Crystal record: TaRu4Al3 (Cmmm)

TaRu4Al3 was derived from MoRu4Al3 (I4/mmm; itself a constructed crystal) by rearranging the Al and Mo atoms into a pattern of space group Cmmm, then replacing Mo by Ta.

How was it computed?
The geometry is from r2SCAN (VASP, 450 eV cutoff) under symmetry constraints. Single-point runs followed with SG4 (VASP). Values from PBEsol (VASP) and the machine-learned potential PET-MAD-S 1.6 follow a separate relaxation.

Computing times, on virtual CPUs of a shared Intel Xeon server
Method | k-points | One run
r2SCAN (VASP) | 6×6×6 | not given
r2SCAN (GPAW) | 6×6×6 | 10 min on 8 CPUs
PBEsol (VASP) | 6×6×6 | not given
SG4 (VASP) | 6×6×6 | not given
PET-MAD-S 1.6 | n/a | under 1 s on 1 CPU
One run is the wall time to compute the 16-atom cell from scratch, at fixed geometry with those k-points, plus any analysis of its bands, orbitals and charges, which differs between methods.

SG4 is a GGA for solids, built on the semiclassical atom's expansion to fourth order. The density of states is a broadened average over interpolated bands, and can be 20% or more from the value at the Fermi level itself.

Where are the atoms?
The crystal is orthorhombic (Cmmm). Its primitive cell in fractional coordinates:
a, b, c = 6.049, 6.05, 6.794 Å; α, β, γ = 116.44°, 90°, 90°
Al 0 0.5008 0.0015
Al 0.5 0.9957 0.9913
Al 0 0.2492 0.4985
Al 0.5 0.7543 0.5087
Al 0.5 0.2483 0.4967
Al 0.5 0.5017 0.0033
Ta 0 0.7475 0.495
Ta 0 0.0025 0.005
Ru 0.7424 0.375 0.25
Ru 0.2576 0.875 0.25
Ru 0.7473 0.13 0.75
Ru 0.2527 0.62 0.75
Ru 0.7424 0.875 0.25
Ru 0.2576 0.375 0.25
Ru 0.7473 0.62 0.75
Ru 0.2527 0.13 0.75

What is known of its stability?
At 0 K, PET-MAD-S 1.6 finds no imaginary vibration at the zone centre.

What does the calculation predict?
Formation energy (eV/atom): r2SCAN gives −0.794, PBEsol gives −0.691, PET-MAD-S 1.6 gives −0.764
Volume per atom (Å³): r2SCAN gives 13.91, PBEsol gives 13.77, PET-MAD-S 1.6 gives 13.93
Bulk modulus (GPa): PET-MAD-S 1.6 gives 204
Density of states within 0.4 eV of E_F (states/eV per atom): r2SCAN gives 0.48, PBEsol gives 0.53, SG4 gives 0.54

It has no band gap in r2SCAN, and the states at the Fermi level are mainly Ru d.